Relaxed structures from a DFT study of an adlayer of CH3C on Si-terminated TiSi(210) (axes b < c < a)

They can include metastable forms and reference structures, such as a clean host or a free molecule. Learned potentials proposed many of the starting structures, and made any amorphous part.

A slab (C12H18Si32Ti32), relaxed in rev-vdW-DF2 with the first 36 atoms held:
94
Lattice="10.9641 0 0 -4.5495 8.8918 0 0 0 25" pbc="T T F"
Si -0.157 1.901 6
Si 4.657 3.206 6
Si -2.432 6.347 6
Si 2.382 7.652 6
Ti 2.087 3.151 6.142
Ti 6.984 4.295 6.142
Ti -0.188 7.597 6.142
Ti 4.709 8.741 6.142
Ti 1.447 0.019 6.636
Ti 6.344 1.162 6.636
Ti -0.828 4.465 6.636
Ti 4.069 5.608 6.636
Si 3.774 1.107 6.778
Si 8.588 2.413 6.778
Si 1.499 5.553 6.778
Si 6.313 6.859 6.778
Si 8.401 0.67 8.426
Si 2.251 1.975 8.426
Si 6.126 5.116 8.426
Si -0.024 6.421 8.426
Ti -0.319 1.92 8.568
Ti 4.578 3.064 8.568
Ti -2.594 6.366 8.568
Ti 2.303 7.51 8.568
Ti 7.73 3.234 9.062
Ti 1.663 4.377 9.062
Ti 5.455 7.68 9.062
Ti -0.612 8.823 9.062
Si 6.182 1.181 9.204
Si -0.907 4.322 9.204
Si 3.907 5.627 9.204
Si -3.182 8.768 9.204
Si -0.155 0.744 10.852
Si 3.72 3.885 10.852
Si -2.43 5.19 10.852
Si 1.445 8.331 10.852
Ti 8.228 0.677 11.002
Ti 2.143 1.844 11.019
Ti 5.962 5.112 11.014
Ti -0.114 6.283 11.016
Ti 5.336 1.997 11.513
Ti -0.723 3.156 11.51
Ti 3.057 6.438 11.521
Ti -3.027 7.586 11.542
Si 7.672 3.091 11.606
Si 1.504 4.411 11.604
Si 5.377 7.534 11.6
Si -0.778 8.84 11.576
Si 6.211 3.88 13.298
Si -0.966 7.222 13.331
Si 3.955 8.367 13.301
Si 1.35 2.825 13.366
Ti 3.615 4.032 13.39
Ti -2.507 5.121 13.39
Ti -0.18 0.698 13.504
Ti 1.321 8.46 13.499
Ti 2.927 0.877 13.774
Ti 7.854 1.875 13.918
Ti 0.666 5.337 13.859
Ti 5.633 6.335 13.87
Si 5.166 1.96 14.193
Si -0.849 3.296 14.21
Si 3.02 6.389 14.197
Si -3.148 7.65 14.201
C 1.426 6.922 14.934
C 1.264 0.466 14.959
C 4.24 5.207 15
C 7.318 6.051 14.995
C 6.469 0.944 15.102
C 9.533 1.775 15.082
H 3.167 1.166 15.836
H 0.178 5.356 15.869
C 2.067 0.955 16.113
C 0.746 6.338 16.119
C 7.65 5.559 16.387
H 1.712 1.919 16.514
H 7.311 4.516 16.524
C 4.312 4.884 16.476
H -0.051 6.984 16.522
C 6.413 0.648 16.579
C 9.657 1.452 16.551
H 5.048 4.078 16.644
H -2.232 5.573 16.611
H 9.526 0.368 16.72
H 2.588 8.748 16.837
H 2.156 0.223 16.933
H 5.42 0.292 16.909
H 3.35 4.512 16.874
H 1.421 6.032 16.934
H -0.331 1.73 16.979
H 8.883 1.964 17.147
H 4.62 5.744 17.097
H 6.663 1.532 17.194
H 7.148 6.163 17.165

A slab (C12H18Si32Ti32), relaxed in rev-vdW-DF2 with the first 36 atoms held:
94
Lattice="10.9641 0 0 -4.5495 8.8918 0 0 0 25" pbc="T T F"
Si -0.157 1.901 6
Si 4.657 3.206 6
Si -2.432 6.347 6
Si 2.382 7.652 6
Ti 2.087 3.151 6.142
Ti 6.984 4.295 6.142
Ti -0.188 7.597 6.142
Ti 4.709 8.741 6.142
Ti 1.447 0.019 6.636
Ti 6.344 1.162 6.636
Ti -0.828 4.465 6.636
Ti 4.069 5.608 6.636
Si 3.774 1.107 6.778
Si 8.588 2.413 6.778
Si 1.499 5.553 6.778
Si 6.313 6.859 6.778
Si 8.401 0.67 8.426
Si 2.251 1.975 8.426
Si 6.126 5.116 8.426
Si -0.024 6.421 8.426
Ti -0.319 1.92 8.568
Ti 4.578 3.064 8.568
Ti -2.594 6.366 8.568
Ti 2.303 7.51 8.568
Ti 7.73 3.234 9.062
Ti 1.663 4.377 9.062
Ti 5.455 7.68 9.062
Ti -0.612 8.823 9.062
Si 6.182 1.181 9.204
Si -0.907 4.322 9.204
Si 3.907 5.627 9.204
Si -3.182 8.768 9.204
Si -0.155 0.744 10.852
Si 3.72 3.885 10.852
Si -2.43 5.19 10.852
Si 1.445 8.331 10.852
Ti 8.249 0.669 11.018
Ti 2.165 1.84 11.005
Ti 5.961 5.115 11.017
Ti -0.121 6.29 11.013
Ti 5.33 2.011 11.489
Ti -0.748 3.133 11.513
Ti 3.043 6.446 11.537
Ti -3.003 7.606 11.484
Si 7.65 3.089 11.598
Si 1.492 4.395 11.614
Si 5.394 7.526 11.638
Si -0.761 8.856 11.585
Si 1.329 2.726 13.325
Si 6.232 3.88 13.321
Si -0.989 7.256 13.293
Si 3.915 8.336 13.334
Ti -0.239 0.649 13.386
Ti 1.327 8.343 13.377
Ti 3.624 3.898 13.476
Ti -2.459 5.121 13.554
Ti 2.973 0.866 13.842
Ti 7.883 1.853 13.838
Ti 0.59 5.317 13.883
Ti 5.607 6.284 13.978
Si -0.877 3.128 14.14
Si 5.373 1.849 14.21
Si 2.959 6.317 14.191
Si -3.121 7.758 14.193
C 9.652 1.469 14.92
C 3.774 2.414 14.949
C 7.38 6.172 15.037
C 1.366 6.859 14.967
C -1.001 4.721 15.085
C 4.247 5.344 15.126
H 2.494 0.842 15.841
H 7.643 1.589 15.866
C 8.756 1.349 16.1
C 3.074 1.812 16.114
C 1.175 7.457 16.345
H 8.72 0.324 16.501
H 2.28 2.456 16.527
C 7.182 6.058 16.532
H 0.112 7.717 16.506
H 1.759 8.382 16.506
C -0.844 4.788 16.586
C 4.043 5.025 16.586
H 3.027 4.652 16.81
H 7.093 5.003 16.843
H 3.741 1.476 16.924
H 8.981 2.057 16.914
H 4.75 4.238 16.903
H 0.159 4.463 16.922
H -0.983 5.819 16.945
H 6.273 6.578 16.884
H -1.581 4.168 17.126
H -2.941 6.501 17.093
H 1.461 6.752 17.146
H 4.219 5.902 17.235

A slab (C14H21Si32Ti32), relaxed in rev-vdW-DF2 with the first 36 atoms held:
99
Lattice="10.9641 0 0 -4.5495 8.8918 0 0 0 25" pbc="T T F"
Si -0.157 1.901 6
Si 4.657 3.206 6
Si -2.432 6.347 6
Si 2.382 7.652 6
Ti 2.087 3.151 6.142
Ti 6.984 4.295 6.142
Ti -0.188 7.597 6.142
Ti 4.709 8.741 6.142
Ti 1.447 0.019 6.636
Ti 6.344 1.162 6.636
Ti -0.828 4.465 6.636
Ti 4.069 5.608 6.636
Si 3.774 1.107 6.778
Si 8.588 2.413 6.778
Si 1.499 5.553 6.778
Si 6.313 6.859 6.778
Si 8.401 0.67 8.426
Si 2.251 1.975 8.426
Si 6.126 5.116 8.426
Si -0.024 6.421 8.426
Ti -0.319 1.92 8.568
Ti 4.578 3.064 8.568
Ti -2.594 6.366 8.568
Ti 2.303 7.51 8.568
Ti 7.73 3.234 9.062
Ti 1.663 4.377 9.062
Ti 5.455 7.68 9.062
Ti -0.612 8.823 9.062
Si 6.182 1.181 9.204
Si -0.907 4.322 9.204
Si 3.907 5.627 9.204
Si -3.182 8.768 9.204
Si -0.155 0.744 10.852
Si 3.72 3.885 10.852
Si -2.43 5.19 10.852
Si 1.445 8.331 10.852
Ti 8.249 0.665 11.001
Ti 2.149 1.846 11.011
Ti 5.963 5.105 10.999
Ti -0.123 6.29 11.02
Ti 5.342 2.013 11.469
Ti -0.735 3.136 11.47
Ti 3.039 6.445 11.534
Ti -3.007 7.607 11.524
Si 7.665 3.083 11.569
Si 1.491 4.413 11.638
Si 5.391 7.514 11.612
Si -0.764 8.879 11.623
Si 1.35 2.756 13.315
Si 6.253 3.854 13.29
Si -0.953 7.224 13.287
Si 3.945 8.34 13.317
Ti -0.144 0.571 13.45
Ti 1.368 8.327 13.355
Ti 3.662 3.873 13.529
Ti -2.409 5.045 13.535
Ti 7.885 1.844 13.788
Ti 5.602 6.235 13.919
Ti 2.916 0.841 13.975
Ti 0.611 5.309 14.013
Si 5.387 1.828 14.137
Si -0.857 3.047 14.063
Si 2.981 6.323 14.17
Si -3.129 7.576 14.193
C 9.612 1.459 14.878
C 3.848 2.386 15.016
C -1.071 4.627 15.024
C 7.319 6.021 15.031
C 1.422 6.931 14.977
C 1.342 0.31 15.111
C 4.263 5.394 15.148
H 7.604 1.585 15.801
C 8.721 1.389 16.062
H 0.797 4.843 16.154
C -0.32 4.707 16.319
C 1.256 7.502 16.369
H 8.697 0.392 16.53
C 3.666 2.141 16.498
C 7.386 5.757 16.517
H 1.79 8.458 16.506
C 0.944 0.367 16.565
C 4.107 5.275 16.642
H 0.19 7.703 16.582
H 7.311 4.672 16.715
H 3.553 1.07 16.751
H 8.916 2.156 16.831
H 6.445 8.681 16.786
H 0.739 1.413 16.857
H 2.777 2.661 16.891
H -0.373 3.771 16.902
H 3.114 4.907 16.953
H -0.627 5.548 16.959
H -2.63 6.101 16.961
H 4.541 2.492 17.075
H 4.852 4.58 17.058
H 4.265 6.247 17.145
H 6.574 6.247 17.078
H 1.617 6.817 17.158
H -2.812 8.887 17.237

A slab (C14H21Si32Ti32), relaxed in rev-vdW-DF2 with the first 36 atoms held:
99
Lattice="10.9641 0 0 -4.5495 8.8918 0 0 0 25" pbc="T T F"
Si -0.157 1.901 6
Si 4.657 3.206 6
Si -2.432 6.347 6
Si 2.382 7.652 6
Ti 2.087 3.151 6.142
Ti 6.984 4.295 6.142
Ti -0.188 7.597 6.142
Ti 4.709 8.741 6.142
Ti 1.447 0.019 6.636
Ti 6.344 1.162 6.636
Ti -0.828 4.465 6.636
Ti 4.069 5.608 6.636
Si 3.774 1.107 6.778
Si 8.588 2.413 6.778
Si 1.499 5.553 6.778
Si 6.313 6.859 6.778
Si 8.401 0.67 8.426
Si 2.251 1.975 8.426
Si 6.126 5.116 8.426
Si -0.024 6.421 8.426
Ti -0.319 1.92 8.568
Ti 4.578 3.064 8.568
Ti -2.594 6.366 8.568
Ti 2.303 7.51 8.568
Ti 7.73 3.234 9.062
Ti 1.663 4.377 9.062
Ti 5.455 7.68 9.062
Ti -0.612 8.823 9.062
Si 6.182 1.181 9.204
Si -0.907 4.322 9.204
Si 3.907 5.627 9.204
Si -3.182 8.768 9.204
Si -0.155 0.744 10.852
Si 3.72 3.885 10.852
Si -2.43 5.19 10.852
Si 1.445 8.331 10.852
Ti 8.227 0.67 11.009
Ti 2.149 1.842 10.995
Ti 5.959 5.115 11.017
Ti -0.144 6.301 11.017
Ti 5.359 1.991 11.522
Ti -0.729 3.161 11.477
Ti 3.065 6.449 11.49
Ti -3.018 7.601 11.547
Si 7.679 3.079 11.633
Si 1.504 4.42 11.553
Si 5.388 7.532 11.592
Si -0.784 8.884 11.636
Si 1.337 2.816 13.263
Si 6.245 3.898 13.329
Si 3.937 8.355 13.285
Si -0.922 7.264 13.366
Ti 1.333 8.461 13.357
Ti -0.185 0.65 13.515
Ti -2.428 5.113 13.462
Ti 3.639 4.021 13.574
Ti 0.655 5.325 13.75
Ti 5.531 6.302 13.862
Ti 2.826 0.888 13.967
Ti 7.866 1.867 13.994
Si -0.833 3.22 14.069
Si 2.868 6.455 14.117
Si 5.257 1.919 14.172
Si -3.192 7.568 14.215
C -0.981 4.866 14.926
C 6.443 0.728 15.007
C 9.688 1.649 14.953
C 3.71 2.41 15.028
C 7.21 5.999 15.019
C 1.319 0.292 15.148
C 4.027 5.36 15.107
H 0.885 5.671 15.791
C -0.194 5.379 16.08
H 7.981 2.273 16.186
C 9.027 1.849 16.286
C 6.301 0.229 16.43
C 3.532 2.391 16.529
C 7.33 5.593 16.469
H -0.601 6.311 16.508
C 0.976 0.297 16.618
H 6.992 4.547 16.592
C 4.094 5.529 16.604
H 0.793 8.598 16.601
H 2.549 8.39 16.655
H 2.662 3.001 16.829
H 6.467 8.629 16.848
H 8.924 0.919 16.864
H 3.37 1.377 16.932
H 9.541 2.606 16.905
H -0.038 4.64 16.884
H -2.604 5.636 16.852
H 4.459 6.529 16.906
H 0.824 1.332 16.97
H 4.413 2.798 17.056
H 4.759 4.79 17.072
H 3.098 5.405 17.07
H 6.706 6.21 17.136
H 6.372 1.033 17.186
H -2.766 8.753 17.235

A slab (C14H21Si32Ti32), relaxed in rev-vdW-DF2 with the first 36 atoms held:
99
Lattice="10.9641 0 0 -4.5495 8.8918 0 0 0 25" pbc="T T F"
Si -0.157 1.901 6
Si 4.657 3.206 6
Si -2.432 6.347 6
Si 2.382 7.652 6
Ti 2.087 3.151 6.142
Ti 6.984 4.295 6.142
Ti -0.188 7.597 6.142
Ti 4.709 8.741 6.142
Ti 1.447 0.019 6.636
Ti 6.344 1.162 6.636
Ti -0.828 4.465 6.636
Ti 4.069 5.608 6.636
Si 3.774 1.107 6.778
Si 8.588 2.413 6.778
Si 1.499 5.553 6.778
Si 6.313 6.859 6.778
Si 8.401 0.67 8.426
Si 2.251 1.975 8.426
Si 6.126 5.116 8.426
Si -0.024 6.421 8.426
Ti -0.319 1.92 8.568
Ti 4.578 3.064 8.568
Ti -2.594 6.366 8.568
Ti 2.303 7.51 8.568
Ti 7.73 3.234 9.062
Ti 1.663 4.377 9.062
Ti 5.455 7.68 9.062
Ti -0.612 8.823 9.062
Si 6.182 1.181 9.204
Si -0.907 4.322 9.204
Si 3.907 5.627 9.204
Si -3.182 8.768 9.204
Si -0.155 0.744 10.852
Si 3.72 3.885 10.852
Si -2.43 5.19 10.852
Si 1.445 8.331 10.852
Ti 8.235 0.641 11.02
Ti 2.151 1.834 11.009
Ti 5.959 5.11 10.998
Ti -0.123 6.287 11.015
Ti 5.34 2.003 11.477
Ti -0.733 3.159 11.488
Ti -3.005 7.625 11.515
Si 7.669 3.079 11.553
Si 1.505 4.41 11.593
Ti 3.058 6.441 11.553
Si 5.404 7.503 11.638
Si -0.767 8.873 11.633
Si 1.321 2.748 13.286
Si 6.276 3.883 13.266
Si -0.944 7.228 13.326
Ti -0.121 0.579 13.354
Si 4.01 8.338 13.373
Ti 3.626 3.917 13.515
Ti 1.381 8.374 13.463
Ti -2.37 5.048 13.565
Ti 7.913 1.863 13.75
Ti 0.584 5.239 13.864
Ti 2.91 0.841 13.994
Ti 5.58 6.217 13.974
Si 5.335 1.884 14.064
Si -0.844 3.001 14.116
Si 2.922 6.319 14.221
Si -3.126 7.592 14.164
C 6.585 0.794 14.919
C 1.145 0.358 15.003
C 3.803 2.438 14.95
C 7.341 6.045 15.02
C 1.317 6.781 15.019
C -1.041 4.581 15.108
C 4.204 5.333 15.145
H 8.317 1.849 15.796
C 7.451 1.14 16.078
H 3.293 0.691 16.179
C 3.571 1.785 16.281
C 0.661 0.532 16.427
H 7.969 0.269 16.514
C 7.202 5.93 16.522
C 1.054 7.117 16.467
H 10.642 0.059 16.6
C -0.901 4.53 16.609
C 4.024 5.051 16.617
H 0.008 7.457 16.589
H 0.533 1.607 16.651
H 7.182 4.872 16.834
H 1.692 7.927 16.85
H 6.93 1.697 16.876
H 4.483 1.75 16.902
H 2.759 2.25 16.859
H 0.114 4.228 16.932
H 3.033 4.625 16.854
H 6.281 6.398 16.909
H 4.779 4.325 16.963
H -1.604 3.804 17.061
H -1.108 5.505 17.072
H 1.184 6.249 17.133
H -2.923 6.412 17.052
H 1.357 0.123 17.182
H 4.142 5.96 17.236

A slab (C14H21Si32Ti32), relaxed in rev-vdW-DF2 with the first 36 atoms held:
99
Lattice="10.9641 0 0 -4.5495 8.8918 0 0 0 25" pbc="T T F"
Si -0.157 1.901 6
Si 4.657 3.206 6
Si -2.432 6.347 6
Si 2.382 7.652 6
Ti 2.087 3.151 6.142
Ti 6.984 4.295 6.142
Ti -0.188 7.597 6.142
Ti 4.709 8.741 6.142
Ti 1.447 0.019 6.636
Ti 6.344 1.162 6.636
Ti -0.828 4.465 6.636
Ti 4.069 5.608 6.636
Si 3.774 1.107 6.778
Si 8.588 2.413 6.778
Si 1.499 5.553 6.778
Si 6.313 6.859 6.778
Si 8.401 0.67 8.426
Si 2.251 1.975 8.426
Si 6.126 5.116 8.426
Si -0.024 6.421 8.426
Ti -0.319 1.92 8.568
Ti 4.578 3.064 8.568
Ti -2.594 6.366 8.568
Ti 2.303 7.51 8.568
Ti 7.73 3.234 9.062
Ti 1.663 4.377 9.062
Ti 5.455 7.68 9.062
Ti -0.612 8.823 9.062
Si 6.182 1.181 9.204
Si -0.907 4.322 9.204
Si 3.907 5.627 9.204
Si -3.182 8.768 9.204
Si -0.155 0.744 10.852
Si 3.72 3.885 10.852
Si -2.43 5.19 10.852
Si 1.445 8.331 10.852
Ti 8.231 0.695 11.01
Ti 2.141 1.84 11.012
Ti 5.953 5.132 11.021
Ti -0.11 6.274 10.998
Ti 5.348 2.009 11.487
Ti -0.736 3.133 11.502
Ti 3.047 6.417 11.531
Ti -3.027 7.598 11.517
Si 7.651 3.115 11.571
Si 1.491 4.392 11.647
Si 5.364 7.55 11.607
Si -0.764 8.87 11.6
Si -0.974 7.186 13.226
Ti 3.64 3.971 13.343
Si 6.256 3.957 13.349
Ti -0.134 0.596 13.445
Si 1.413 2.746 13.415
Si 3.921 8.377 13.351
Ti -2.408 5.074 13.573
Ti 1.279 8.388 13.572
Ti 7.866 1.909 13.747
Ti 3.058 0.813 13.915
Ti 5.648 6.371 13.885
Ti 0.632 5.335 13.979
Si 5.274 2.007 14.063
Si -0.841 3.063 14.132
Si 3.055 6.323 14.16
Si -3.094 7.66 14.206
C 9.553 1.414 14.844
C 4.345 5.167 14.946
C 1.408 0.453 15.036
C 7.331 6.095 15.041
C 4.86 0.511 15.095
C -1.033 4.649 15.083
C 1.531 6.748 15.121
H 7.585 1.669 15.83
C 8.666 1.325 16.039
C 4.272 4.583 16.34
H 8.556 0.293 16.411
C 1.075 0.734 16.482
H 5.113 3.882 16.49
H 3.346 4.008 16.524
C 7.208 5.975 16.544
C 4.513 0.59 16.558
H 0.895 1.817 16.619
C -0.814 4.715 16.577
C 1.68 6.887 16.623
H 0.158 0.22 16.816
H 3.865 1.447 16.808
H 8.972 1.982 16.87
H 0.199 4.394 16.887
H 7.213 4.916 16.855
H 6.277 6.423 16.934
H 2.318 7.743 16.91
H -0.557 8.569 16.893
H -0.954 5.742 16.95
H -1.53 4.082 17.131
H 4.35 5.349 17.133
H 2.125 5.986 17.075
H -2.925 6.473 17.071
H 0.71 7.029 17.119
H 1.887 0.452 17.173
H 5.421 0.689 17.183

A slab (C16H24Si32Ti32), relaxed in rev-vdW-DF2 with the first 36 atoms held:
104
Lattice="10.9641 0 0 -4.5495 8.8918 0 0 0 25" pbc="T T F"
Si -0.157 1.901 6
Si 4.657 3.206 6
Si -2.432 6.347 6
Si 2.382 7.652 6
Ti 2.087 3.151 6.142
Ti 6.984 4.295 6.142
Ti -0.188 7.597 6.142
Ti 4.709 8.741 6.142
Ti 1.447 0.019 6.636
Ti 6.344 1.162 6.636
Ti -0.828 4.465 6.636
Ti 4.069 5.608 6.636
Si 3.774 1.107 6.778
Si 8.588 2.413 6.778
Si 1.499 5.553 6.778
Si 6.313 6.859 6.778
Si 8.401 0.67 8.426
Si 2.251 1.975 8.426
Si 6.126 5.116 8.426
Si -0.024 6.421 8.426
Ti -0.319 1.92 8.568
Ti 4.578 3.064 8.568
Ti -2.594 6.366 8.568
Ti 2.303 7.51 8.568
Ti 7.73 3.234 9.062
Ti 1.663 4.377 9.062
Ti 5.455 7.68 9.062
Ti -0.612 8.823 9.062
Si 6.182 1.181 9.204
Si -0.907 4.322 9.204
Si 3.907 5.627 9.204
Si -3.182 8.768 9.204
Si -0.155 0.744 10.852
Si 3.72 3.885 10.852
Si -2.43 5.19 10.852
Si 1.445 8.331 10.852
Ti 8.239 0.651 10.996
Ti 2.143 1.853 10.997
Ti 5.965 5.098 10.996
Ti -0.132 6.299 10.997
Ti 5.341 2.002 11.495
Ti -0.733 3.16 11.492
Ti 3.066 6.448 11.495
Ti -3.007 7.606 11.491
Si 7.679 3.061 11.611
Si 1.494 4.436 11.611
Si 5.404 7.507 11.611
Si -0.781 8.882 11.611
Si 1.323 2.777 13.276
Si 6.236 3.894 13.278
Si -0.951 7.223 13.276
Si 3.961 8.34 13.278
Ti -0.144 0.611 13.481
Ti 3.619 3.974 13.481
Ti -2.418 5.057 13.481
Ti 1.345 8.421 13.482
Ti 2.825 0.829 13.922
Ti 7.807 1.804 13.925
Ti 0.55 5.275 13.922
Ti 5.532 6.25 13.926
Si 5.192 1.927 14.116
Si -0.882 3.087 14.116
Si 2.917 6.373 14.115
Si -3.156 7.533 14.115
C 9.602 1.503 14.94
C 3.625 2.463 14.939
C 7.328 5.95 14.939
C 1.35 6.909 14.938
C 1.318 0.2 15.12
C 6.409 0.95 15.119
C -0.957 4.646 15.12
C 4.134 5.396 15.118
C 9.353 1.357 16.419
C 3.359 2.354 16.419
C 7.076 5.804 16.419
C 1.085 6.798 16.419
C 1.187 0.097 16.621
C 6.252 0.91 16.621
C -1.09 4.544 16.621
C 3.977 5.358 16.621
H 9.195 0.296 16.679
H 2.405 2.847 16.675
H 6.916 4.744 16.679
H 0.131 7.29 16.676
H 3.295 1.318 16.78
H 8.473 1.912 16.777
H 1.022 5.761 16.779
H 6.197 6.361 16.774
H 5.279 0.517 16.949
H -1.98 3.986 16.946
H -4.251 8.43 16.947
H -0.762 1.718 17.017
H 4.148 2.836 17.014
H 3.005 4.966 16.95
H -3.039 6.165 17.017
H 1.874 7.279 17.015
H 7.023 0.278 17.085
H 1.124 1.093 17.085
H 6.358 1.915 17.071
H -0.215 4.043 17.076
H 4.748 4.727 17.087
H -1.153 5.54 17.084
H 4.084 6.364 17.07
H -2.487 8.488 17.075

A slab (C16H24Si32Ti32), relaxed in rev-vdW-DF2 with the first 36 atoms held:
104
Lattice="10.9641 0 0 -4.5495 8.8918 0 0 0 25" pbc="T T F"
Si -0.157 1.901 6
Si 4.657 3.206 6
Si -2.432 6.347 6
Si 2.382 7.652 6
Ti 2.087 3.151 6.142
Ti 6.984 4.295 6.142
Ti -0.188 7.597 6.142
Ti 4.709 8.741 6.142
Ti 1.447 0.019 6.636
Ti 6.344 1.162 6.636
Ti -0.828 4.465 6.636
Ti 4.069 5.608 6.636
Si 3.774 1.107 6.778
Si 8.588 2.413 6.778
Si 1.499 5.553 6.778
Si 6.313 6.859 6.778
Si 8.401 0.67 8.426
Si 2.251 1.975 8.426
Si 6.126 5.116 8.426
Si -0.024 6.421 8.426
Ti -0.319 1.92 8.568
Ti 4.578 3.064 8.568
Ti -2.594 6.366 8.568
Ti 2.303 7.51 8.568
Ti 7.73 3.234 9.062
Ti 1.663 4.377 9.062
Ti 5.455 7.68 9.062
Ti -0.612 8.823 9.062
Si 6.182 1.181 9.204
Si -0.907 4.322 9.204
Si 3.907 5.627 9.204
Si -3.182 8.768 9.204
Si -0.155 0.744 10.852
Si 3.72 3.885 10.852
Si -2.43 5.19 10.852
Si 1.445 8.331 10.852
Ti 2.132 1.853 11.032
Ti -0.142 6.299 11.032
Ti 8.212 0.683 11.094
Ti 5.937 5.129 11.094
Ti 5.305 1.972 11.428
Ti 3.03 6.417 11.428
Ti -0.753 3.152 11.506
Ti -3.027 7.598 11.506
Si 7.59 3.131 11.599
Si 1.478 4.394 11.597
Si 5.316 7.577 11.599
Si -0.797 8.841 11.597
Ti -0.087 0.641 13.394
Si 1.384 2.82 13.431
Ti 3.831 3.703 13.381
Ti -2.362 5.087 13.394
Si -0.89 7.266 13.432
Ti 1.556 8.149 13.381
Si 6.238 4.443 13.784
Si 3.963 8.889 13.784
Ti 2.671 0.687 13.878
Si 5.024 1.528 13.95
Ti 7.457 2.202 13.89
Ti 0.396 5.133 13.877
Ti 5.183 6.648 13.89
Si 2.749 5.974 13.95
Si -1.012 2.961 14.056
Si -3.287 7.407 14.056
C 2.182 4.253 14.678
C -0.092 8.699 14.677
C 9.211 1.427 14.864
C 5.685 2.995 14.896
C 6.937 5.872 14.865
C 3.411 7.441 14.896
C 1.043 0.066 15.012
C -1.231 4.511 15.012
H 2.591 1.213 16.02
H 0.316 5.661 16.018
C 1.622 0.658 16.243
C 2.338 3.922 16.161
C -0.652 5.104 16.242
C 0.066 8.368 16.161
C 9.281 1.452 16.393
C 5.672 3.102 16.418
H 3.183 3.25 16.362
C 7.007 5.898 16.393
C 3.398 7.547 16.418
H 0.91 7.695 16.361
H 1.44 3.437 16.57
H -0.833 7.886 16.572
H 0.977 1.433 16.68
H -1.121 2.332 16.744
H -1.297 5.88 16.68
H -3.395 6.777 16.744
H 4.783 0.385 16.759
H 9.782 0.562 16.799
H 5.236 4.043 16.78
H 2.503 4.831 16.76
H 7.508 5.008 16.799
H 2.961 8.488 16.781
H 8.286 1.519 16.867
H 5.069 2.29 16.855
H 6.679 3.021 16.863
H 6.011 5.965 16.867
H 2.797 6.735 16.856
H 4.406 7.468 16.862
H -0.383 4.383 17.032
H -2.659 8.827 17.032

A slab (C16H24Si32Ti32), relaxed in rev-vdW-DF2 with the first 36 atoms held:
104
Lattice="10.9641 0 0 -4.5495 8.8918 0 0 0 25" pbc="T T F"
Si -0.157 1.901 6
Si 4.657 3.206 6
Si -2.432 6.347 6
Si 2.382 7.652 6
Ti 2.087 3.151 6.142
Ti 6.984 4.295 6.142
Ti -0.188 7.597 6.142
Ti 4.709 8.741 6.142
Ti 1.447 0.019 6.636
Ti 6.344 1.162 6.636
Ti -0.828 4.465 6.636
Ti 4.069 5.608 6.636
Si 3.774 1.107 6.778
Si 8.588 2.413 6.778
Si 1.499 5.553 6.778
Si 6.313 6.859 6.778
Si 8.401 0.67 8.426
Si 2.251 1.975 8.426
Si 6.126 5.116 8.426
Si -0.024 6.421 8.426
Ti -0.319 1.92 8.568
Ti 4.578 3.064 8.568
Ti -2.594 6.366 8.568
Ti 2.303 7.51 8.568
Ti 7.73 3.234 9.062
Ti 1.663 4.377 9.062
Ti 5.455 7.68 9.062
Ti -0.612 8.823 9.062
Si 6.182 1.181 9.204
Si -0.907 4.322 9.204
Si 3.907 5.627 9.204
Si -3.182 8.768 9.204
Si -0.155 0.744 10.852
Si 3.72 3.885 10.852
Si -2.43 5.19 10.852
Si 1.445 8.331 10.852
Ti 2.132 1.853 11.032
Ti -0.142 6.299 11.032
Ti 8.211 0.683 11.093
Ti 5.937 5.129 11.093
Ti 5.305 1.972 11.428
Ti 3.031 6.418 11.427
Ti -0.752 3.152 11.506
Ti -3.027 7.598 11.505
Si 7.591 3.131 11.599
Si 1.478 4.395 11.597
Si 5.316 7.577 11.599
Si -0.797 8.841 11.597
Ti -0.088 0.64 13.394
Si 1.384 2.82 13.431
Ti 3.83 3.702 13.381
Ti -2.363 5.086 13.394
Si -0.891 7.265 13.431
Ti 1.555 8.148 13.381
Si 6.237 4.442 13.783
Si 3.962 8.887 13.783
Ti 2.669 0.686 13.876
Si 5.023 1.527 13.95
Ti 7.457 2.2 13.889
Ti 0.394 5.132 13.877
Si 2.748 5.973 13.949
Ti 5.182 6.646 13.89
Si -1.013 2.96 14.055
Si -3.288 7.406 14.055
C 2.181 4.252 14.676
C -0.094 8.697 14.676
C 9.211 1.425 14.863
C 5.685 2.994 14.896
C 6.936 5.871 14.864
C 3.41 7.44 14.895
C 1.043 0.063 15.012
C -1.232 4.509 15.012
H 2.586 1.217 16.019
H 0.311 5.66 16.023
C 1.622 0.654 16.243
C 2.336 3.92 16.16
C -0.654 5.097 16.245
C 0.056 8.365 16.16
C 9.28 1.45 16.392
C 5.677 3.098 16.418
H 3.19 3.26 16.363
C 7.003 5.897 16.392
C 3.399 7.545 16.418
H 0.913 7.71 16.367
H 1.442 3.421 16.563
H -0.837 7.858 16.556
H 0.973 1.425 16.684
H -1.122 2.329 16.743
H -1.303 5.866 16.688
H -3.401 6.778 16.744
H 4.743 0.382 16.765
H 9.782 0.56 16.798
H 5.238 4.036 16.783
H 2.484 4.829 16.763
H 7.506 5.008 16.799
H 2.962 8.485 16.781
H 8.285 1.514 16.865
H 5.079 2.283 16.856
H 6.686 3.021 16.859
H 6.007 5.96 16.864
H 2.798 6.732 16.855
H 4.407 7.465 16.86
H -0.38 4.372 17.03
H -2.654 8.824 17.03
